Relaxed crystal structures

Mn3Al2Bi (P4/nmm), relaxed in r2SCAN:
{"group": "P4/nmm", "origin": 1, "cell": {"a": 3.873, "c": 14.629}, "sites": [["Mn", "2a", 0, 0, 0], ["Mn", "4f", 0, 0, 0.2594], ["Al", "2c", 0, 0.5, 0.1278], ["Al", "2c", 0, 0.5, 0.8722], ["Bi", "2c", 0, 0.5, 0.4027]]}

Mn3Al2Sn (P4/mmm), relaxed in r2SCAN:
{"group": "P4/mmm", "cell": {"a": 2.899, "c": 11.092}, "sites": [["Mn", "1a", 0, 0, 0], ["Mn", "2g", 0, 0, 0.308], ["Al", "2h", 0.5, 0.5, 0.1515], ["Sn", "1d", 0.5, 0.5, 0.5]]}

Li2Mn2Al3 (I4/mmm), relaxed in r2SCAN:
{"group": "I4/mmm", "cell": {"a": 2.823, "c": 26.453}, "sites": [["Al", "2a", 0, 0, 0], ["Mn", "4e", 0, 0, 0.4337], ["Al", "4e", 0, 0, 0.1324], ["Li", "4e", 0, 0, 0.2932]]}
